Relaxed surfaces of NiMg3Ti4O12 (R-3)

Miller indices refer to the conventional cell with roughly a = 10.1 Å, c = 13.9 Å. A slab's termination, or an adsorbate's site, needn't be the most stable one. Unless it was free, the lattice is the bulk crystal's, which may come from another functional.

A (01-12) slab (12 Mg, 4 Ni, 48 O and 16 Ti atoms, net moment 8 μB), relaxed in r2SCAN:
80
Lattice="7.4325 0 0 0 10.0869 0 0 0 25.3998" pbc="T T F"
O 4.993 1.018 7.435
O 4.98 6.055 7.433
O 2.32 1.85 8.133
O 6.043 3.336 8.08
O 2.325 6.918 8.105
O 6.023 8.373 8.077
Ti 4.085 2.33 8.421
Ti 4.075 7.397 8.397
Mg 0.335 2.412 8.536
Mg 0.346 7.5 8.524
Ti 5.568 4.948 8.727
Ti 5.556 9.986 8.728
Ni 1.952 0.091 9.03
O 3.728 4.166 9.047
Mg 1.989 5.149 9.016
O 3.715 9.234 9.038
O 7.362 0.599 9.119
O 7.364 5.665 9.113
O 4.633 1.523 9.945
O 4.596 6.569 9.937
O 1.044 3.515 10.052
O 1.07 8.554 10.062
O 5.788 4.342 10.806
O 5.791 9.365 10.799
O 1.983 0.846 10.865
O 1.995 5.88 10.89
Ni 3.864 5.032 11.086
Ti 0.04 5.056 11.105
Ti 0.032 10.082 11.1
Mg 3.829 10.081 11.129
Mg 5.288 2.534 11.579
Ti 1.601 2.558 11.551
Ti 1.616 7.576 11.567
Mg 5.28 7.55 11.576
O 7.127 1.681 11.822
O 7.126 6.728 11.822
O 3.3 3.236 11.877
O 3.3 8.268 11.898
O 0.638 4.067 12.591
O 0.634 9.098 12.585
O 4.447 0.989 12.815
O 4.443 6.02 12.809
O 1.781 1.819 13.502
O 1.781 6.851 13.523
O 5.388 3.359 13.578
O 5.387 8.406 13.578
Ti 3.466 2.511 13.833
Mg 7.234 2.537 13.824
Ti 3.481 7.529 13.849
Mg 7.226 7.553 13.821
Mg 1.252 0.006 14.271
Ti 5.049 0.005 14.299
Ti 5.042 5.031 14.294
Ni 1.218 5.055 14.314
O 3.086 4.207 14.51
O 3.098 9.24 14.535
O 6.723 0.722 14.601
O 6.726 5.744 14.594
O 4.011 1.533 15.338
O 4.037 6.572 15.348
O 0.485 3.517 15.463
O 0.448 8.564 15.455
O 5.15 4.422 16.287
O 5.151 9.488 16.281
O 1.367 0.853 16.362
Mg 3.092 4.937 16.384
O 1.353 5.921 16.352
Ni 3.129 9.996 16.37
Ti 6.957 0.101 16.671
Ti 6.945 5.138 16.673
Mg 4.735 2.587 16.876
Mg 4.746 7.675 16.864
Ti 1.006 2.69 17.003
Ti 0.996 7.757 16.979
O 6.491 1.714 17.323
O 2.756 3.169 17.295
O 6.471 6.751 17.319
O 2.761 8.237 17.266
O 0.102 4.031 17.967
O 0.088 9.069 17.965

A (01-12) slab (12 Mg, 4 Ni, 48 O and 16 Ti atoms, net moment 8 μB), relaxed in r2SCAN:
80
Lattice="7.4325 0 0 0 10.0869 0 0 0 25.379" pbc="T T F"
O 1.575 3.533 7.422
O 1.525 8.596 7.426
O 2.61 5.87 8.049
O 2.636 0.785 8.119
O 6.336 4.402 8.097
O 6.315 9.463 8.156
Ti 0.664 4.871 8.395
Ti 0.654 9.927 8.433
Mg 4.328 4.949 8.518
Ni 4.351 10.016 8.528
Ti 2.143 2.423 8.72
Ti 2.122 7.481 8.701
O 0.305 1.663 9.024
Mg 5.976 2.609 8.963
O 0.301 6.699 9.021
Mg 5.975 7.675 8.987
O 3.936 3.124 9.106
O 3.942 8.195 9.09
O 1.203 4.039 9.923
O 5.056 0.975 10.042
O 5.05 6.031 10.039
O 1.2 9.093 9.952
O 2.362 1.784 10.801
O 2.363 6.839 10.776
O 5.997 3.358 10.855
O 5.992 8.389 10.881
Mg 0.421 2.499 11.135
Ti 4.036 2.491 11.086
Mg 0.428 7.566 11.147
Ti 4.021 7.564 11.075
Ti 5.611 5.046 11.535
Ti 5.607 10.075 11.546
Mg 1.877 5.032 11.574
Ni 1.832 10.08 11.624
O 3.704 4.185 11.816
O 3.691 9.244 11.814
O 7.309 0.687 11.871
O 7.307 5.739 11.87
O 4.649 1.529 12.57
O 4.623 6.575 12.565
O 1.02 3.514 12.809
O 1.046 8.556 12.814
O 5.793 4.357 13.508
O 5.795 9.391 13.509
O 1.965 0.858 13.563
O 1.978 5.886 13.565
Mg 3.792 0.012 13.805
Ti 0.062 5.055 13.833
Ni 3.837 5.05 13.755
Ti 0.058 10.084 13.844
Mg 5.248 2.544 14.244
Mg 5.241 7.564 14.232
Ti 1.633 2.552 14.293
Ti 1.648 7.567 14.303
O 7.104 1.686 14.524
O 7.109 6.742 14.498
O 3.307 3.259 14.578
O 3.307 8.291 14.603
O 0.613 4.069 15.337
O 0.619 9.099 15.34
O 4.469 6.037 15.427
O 4.466 1.004 15.456
O 1.733 1.92 16.273
O 1.727 6.935 16.289
Mg 7.125 2.434 16.416
O 5.364 3.381 16.355
Mg 7.126 7.455 16.392
O 5.368 8.432 16.358
Ti 3.526 2.621 16.659
Ti 3.547 7.65 16.678
Mg 1.341 0.094 16.861
Ni 1.318 5.115 16.851
Ti 5.015 5.204 16.945
Ti 5.005 0.173 16.984
O 6.787 5.667 17.223
O 6.766 0.642 17.282
O 3.033 4.259 17.26
O 3.059 9.26 17.33
O 4.094 1.51 17.957
O 4.144 6.534 17.952

A (0001) slab (18 Mg, 6 Ni, 72 O and 24 Ti atoms, net moment 12 μB), relaxed in r2SCAN:
120
Lattice="10.0869 0 0 -5.0435 8.7355 0 0 0 28.0958" pbc="T T F"
Ni 0 0 7.894
Mg 5.047 0.011 8.022
Mg 2.53 4.359 8.022
Mg 7.554 4.365 8.022
O 0.853 1.579 8.332
O 5.962 1.637 8.301
O -1.543 2.793 8.337
O 3.48 2.754 8.301
O 0.669 4.317 8.331
O 5.688 4.344 8.301
O -1.639 5.997 8.331
O 3.396 6.003 8.337
O -4.103 7.207 8.332
O 0.97 7.157 8.331
O -1.853 8.675 8.337
O 3.25 8.685 8.332
Ti 2.514 1.439 9.15
Ti 7.584 1.458 9.15
Ti 0 5.824 9.15
Ti 5.033 5.839 9.15
Ti 5.043 2.912 9.629
Ti -0.002 2.9 9.657
Ti -2.531 7.288 9.657
Ti 2.533 7.284 9.657
O 1.809 0.061 10.548
O 6.843 0.069 10.506
O 4.097 1.525 10.503
O 9.13 1.536 10.548
O 1.682 2.775 10.506
O 6.718 2.786 10.503
O -0.714 4.426 10.534
O 4.315 4.425 10.503
O 1.567 5.904 10.534
O 6.606 5.891 10.506
O -0.853 7.14 10.534
O 4.192 7.138 10.548
Ni 0 0 11.512
Mg -2.514 4.375 11.483
Mg 2.512 4.37 11.483
Mg 0.003 8.725 11.483
Mg 2.51 1.448 12.019
Mg 7.578 1.449 12.019
Ni 0 5.824 11.956
Mg 5.043 5.838 12.019
O 0.689 1.383 12.93
O 5.75 1.378 12.942
O 3.361 3.067 12.942
O 0.967 4.3 12.935
O 6.019 4.291 12.942
O -1.803 5.748 12.935
O -4.19 7.447 12.93
O 0.836 7.423 12.935
O 3.501 8.641 12.93
O -1.693 3.075 12.952
O 3.226 5.732 12.952
O -1.534 8.664 12.952
Ti -0.01 2.925 13.717
Ti 5.043 2.912 13.725
Ti -2.505 7.281 13.717
Ti 2.515 7.264 13.717
Ti 0 0 14.371
Ti -2.515 4.383 14.379
Ti 2.505 4.366 14.379
Ti 0.01 8.722 14.379
O 1.534 2.984 15.144
O -3.226 5.915 15.144
O 1.693 8.572 15.144
O -0.707 1.534 15.154
O 4.354 1.529 15.166
O 6.586 3.007 15.166
O -0.836 4.224 15.161
O 4.19 4.2 15.166
O 1.803 5.9 15.161
O -0.967 7.347 15.161
O 4.068 7.356 15.154
O -3.361 8.581 15.154
Mg 2.534 1.464 16.077
Mg 7.552 1.462 16.077
Ni 0 5.824 16.139
Mg 5.044 5.809 16.077
Mg -0.003 2.922 16.613
Ni 5.043 2.912 16.584
Mg -2.512 7.277 16.613
Mg 2.514 7.272 16.613
O 6.001 1.375 17.548
O 3.234 2.851 17.548
O 5.895 4.509 17.548
O 3.361 0.137 17.59
O 8.413 0.126 17.593
O 0.946 1.387 17.593
O 8.288 2.843 17.59
O 0.853 4.507 17.562
O -1.567 5.743 17.562
O 3.481 5.756 17.59
O 0.714 7.221 17.562
O 5.772 7.223 17.593
Ti 5.046 0.012 18.439
Ti 2.531 4.36 18.439
Ti 7.553 4.364 18.439
Ti 0 0 18.466
Ti 2.53 1.473 18.946
Ti 7.546 1.454 18.946
Ti 0 5.824 18.946
Ti 5.054 5.808 18.946
O 6.586 0.119 19.759
O 1.563 0.158 19.795
O 4.19 1.333 19.764
O 9.169 1.275 19.795
O 1.853 2.972 19.759
O 6.837 2.962 19.764
O 4.103 4.44 19.764
O -0.97 4.491 19.765
O 6.691 5.644 19.759
O 1.639 5.65 19.765
O -0.669 7.33 19.765
O 4.399 7.303 19.795
Mg -0.003 2.901 20.074
Mg -2.53 7.288 20.074
Mg 2.533 7.282 20.074
Ni 5.043 2.912 20.202

A (10-11) slab (12 Mg, 4 Ni, 48 O and 16 Ti atoms, net moment 8 μB), relaxed in r2SCAN:
80
Lattice="7.4325 0 0 -0.5878 7.4092 0 0 0 28.1651" pbc="T T F"
O 4.716 3.432 7.376
O 0.742 7.158 7.407
O -0.12 2.328 7.514
O 3.308 6.04 7.506
Mg 1.782 1.633 7.825
Mg 5.174 5.304 7.824
Ti 5.616 1.959 7.939
Ti 1.612 5.671 7.922
O 1.926 3.688 8.401
O 5.318 7.401 8.394
O -0.351 5.045 8.523
O 3.652 1.344 8.56
Ni 3.751 3.328 9.245
Ti 0.204 3.451 9.264
Mg -0.323 7.08 9.276
Ti 3.599 7.127 9.277
O 5.849 2.646 9.651
O 1.837 6.325 9.657
O 1.008 1.513 9.755
O 4.432 5.197 9.754
O 4.691 0.09 11.022
O 0.678 3.811 11.026
O 3.288 2.686 11.151
O 6.714 6.369 11.151
Ti 1.593 1.949 11.439
Mg 5.296 1.991 11.482
Ti 5.009 5.634 11.45
Ni 1.25 5.719 11.507
O 1.972 0.277 12.184
O 5.388 3.986 12.206
O 7.142 1.614 12.287
O 3.116 5.322 12.278
Mg -0.197 3.641 12.998
Ti 3.464 3.642 13.007
Ti -0.526 7.344 13.02
Mg 3.21 7.329 12.993
O 1.787 2.926 13.307
O 5.215 6.634 13.305
O 4.432 1.819 13.424
O 0.44 5.525 13.422
O 0.65 0.353 14.741
O 4.053 4.056 14.743
O 6.711 2.948 14.86
O 2.706 6.655 14.858
Ti 5.019 2.237 15.145
Mg 1.283 2.253 15.172
Ti 1.029 5.94 15.158
Mg 4.69 5.94 15.167
O 5.371 0.558 15.878
O 1.377 4.259 15.887
O 3.109 1.895 15.981
O 6.537 5.595 15.959
Ti 3.488 0.223 16.726
Mg 7.218 0.181 16.683
Ni 3.243 3.862 16.658
Ti 6.917 3.948 16.715
O 5.212 3.212 17.014
O 1.205 6.896 17.014
O 0.39 2.082 17.143
O 3.816 5.771 17.139
O 4.073 0.659 18.41
O 0.061 4.384 18.411
O 2.657 3.256 18.508
O 6.077 6.935 18.514
Ti 0.895 2.454 18.888
Mg 4.816 2.501 18.889
Ti 4.289 6.13 18.902
Ni 0.742 6.253 18.92
O 1.429 0.828 19.605
O 4.844 4.536 19.642
O 6.608 2.181 19.771
O 2.567 5.893 19.764
Ti 6.898 0.213 20.226
Ti 2.882 3.91 20.243
Mg 3.299 0.539 20.34
Mg 6.752 4.277 20.341
O 1.185 3.542 20.659
O 4.613 7.253 20.652
O 3.751 2.423 20.758
O -0.223 6.149 20.789

A (3-2-12) slab (24 Mg, 8 Ni, 96 O and 32 Ti atoms, net moment 16 μB), relaxed in r2SCAN:
160
Lattice="10.9189 0 0 -0.8003 12.5039 0 0 0 26.3891" pbc="T T F"
O 1.291 2.227 6.947
O 6.765 2.213 6.943
O 1.256 5.191 7.054
O 6.782 5.173 7.083
O 2.538 8.174 7.749
O 7.988 8.189 7.731
Mg 1.111 6.922 7.873
Mg 6.576 6.92 7.861
Ti 6.908 3.738 8.011
Ti 1.43 3.763 7.985
O -0.189 8.416 8.033
O 5.29 8.424 8.032
Ti 6.634 0.826 8.156
Ti 1.136 0.864 8.19
Ni 6.791 9.726 8.22
Mg 1.293 9.766 8.16
O 3.147 10.6 8.333
O 8.591 10.61 8.336
O 0.407 11.529 8.552
O 5.896 11.493 8.602
O 4.923 0.916 8.736
O 10.347 0.953 8.785
Ti 3.778 8.726 8.93
Ti 9.227 8.713 8.943
O 0.033 3.842 9.202
O 5.489 3.85 9.194
O 2.163 1.734 9.343
O 7.627 1.717 9.328
O 2.738 4.278 9.423
Mg 4.02 2.507 9.506
Ni 9.438 2.552 9.468
O 8.199 4.264 9.471
Ti 3.961 11.596 9.551
Ti 9.408 11.602 9.558
Mg 9.826 5.456 9.75
Mg 4.369 5.469 9.762
O 0.857 6.344 9.822
O 6.324 6.336 9.824
O 1.727 9.172 10.121
O 7.194 9.159 10.107
O 3.579 7.225 10.212
O 9.027 7.211 10.191
O 4.527 10.013 10.442
O 9.999 10.017 10.439
Ti 1.391 4.581 10.843
Mg 6.448 10.872 10.818
O 2.598 12.116 10.775
O 8.064 12.105 10.788
Ti 6.841 4.596 10.891
Mg 0.998 10.884 10.862
Ti 1.712 7.602 10.96
Ti 7.177 7.579 10.957
O 0.556 0.003 11.181
Ni 2.155 1.245 11.249
Mg 7.559 1.263 11.246
O 5.19 12.496 11.196
O 4.031 2.156 11.446
O 9.493 2.159 11.404
O 4.973 4.9 11.627
O 10.443 4.897 11.616
O 1.299 3.016 11.818
O 6.744 3.025 11.839
O 2.259 5.681 12.007
O 7.703 5.689 12.048
O 5.731 7.847 12.201
O 0.28 7.859 12.216
Ti 4.583 0.323 12.321
Ti 10.06 0.335 12.293
Ni 4.095 6.649 12.28
Mg 9.599 6.621 12.365
Mg 4.413 9.522 12.402
Mg 9.878 9.543 12.423
Ti 10.32 3.289 12.644
O 2.839 8.242 12.594
O 8.3 8.25 12.57
Ti 4.854 3.296 12.681
O 0.91 10.372 12.833
O 6.365 10.38 12.813
O 2.617 0.663 13.147
O 8.096 0.68 13.143
O 3.623 11.227 13.246
O 9.102 11.245 13.242
O 5.354 1.527 13.576
O 10.809 1.536 13.556
Ti 1.399 8.618 13.745
Ti 6.866 8.611 13.708
O 3.419 3.657 13.819
O 8.88 3.665 13.795
Mg 1.841 2.365 13.966
Mg 7.306 2.386 13.987
Mg 2.12 5.287 14.024
Ni 7.624 5.259 14.109
Ti 1.659 11.572 14.096
Ti 7.136 11.584 14.068
O 0.52 4.049 14.174
O 5.988 4.06 14.188
O 4.016 6.218 14.341
O 9.46 6.227 14.382
O 4.975 8.883 14.55
O -0.499 8.892 14.571
O 1.276 7.01 14.773
O 6.746 7.007 14.762
O 7.689 9.752 14.943
O 2.226 9.748 14.985
Mg 4.161 10.644 15.143
Ni 9.564 10.663 15.14
O 0.244 11.905 15.208
O 5.728 11.915 15.193
Ti 4.542 4.329 15.432
Ti 10.007 4.305 15.429
Mg 10.721 1.023 15.527
Ti 4.878 7.312 15.498
Ti 10.328 7.327 15.546
Mg 5.271 1.035 15.572
O 2.855 12.307 15.602
O 8.321 12.295 15.614
O 1.72 1.891 15.95
O 7.192 1.895 15.947
O 2.692 4.696 16.199
O 8.14 4.683 16.177
O 4.525 2.748 16.282
O 9.992 2.735 16.269
O -0.057 5.564 16.567
O 5.395 5.571 16.565
Mg 7.35 6.438 16.627
Mg 1.893 6.452 16.639
Ti 2.311 0.306 16.831
Ti 7.758 0.312 16.838
O 3.52 7.643 16.918
Ni 2.282 9.355 16.921
Mg 7.699 9.4 16.883
O 8.981 7.63 16.966
O 9.557 10.174 17.046
O 4.092 10.19 17.062
O 0.768 8.065 17.187
O 6.23 8.058 17.195
Ti 2.492 3.194 17.446
Ti 7.941 3.182 17.459
O 1.372 10.955 17.604
O 6.796 10.992 17.653
O 0.393 0.378 17.837
O 5.823 0.414 17.787
O 3.128 1.298 18.053
O 8.572 1.307 18.056
Mg 10.426 2.142 18.229
Ni 4.928 2.182 18.169
Ti -0.336 11.043 18.199
Ti 5.085 11.082 18.233
O 0.99 3.491 18.356
O 6.429 3.484 18.357
Ti 10.289 8.145 18.404
Ti 4.811 8.17 18.378
Mg -0.311 4.986 18.516
Mg 5.144 4.987 18.529
O 9.181 3.733 18.64
O 3.731 3.719 18.659
O 4.937 6.735 19.306
O 10.463 6.717 19.335
O -0.491 9.681 19.442
O 4.954 9.695 19.447
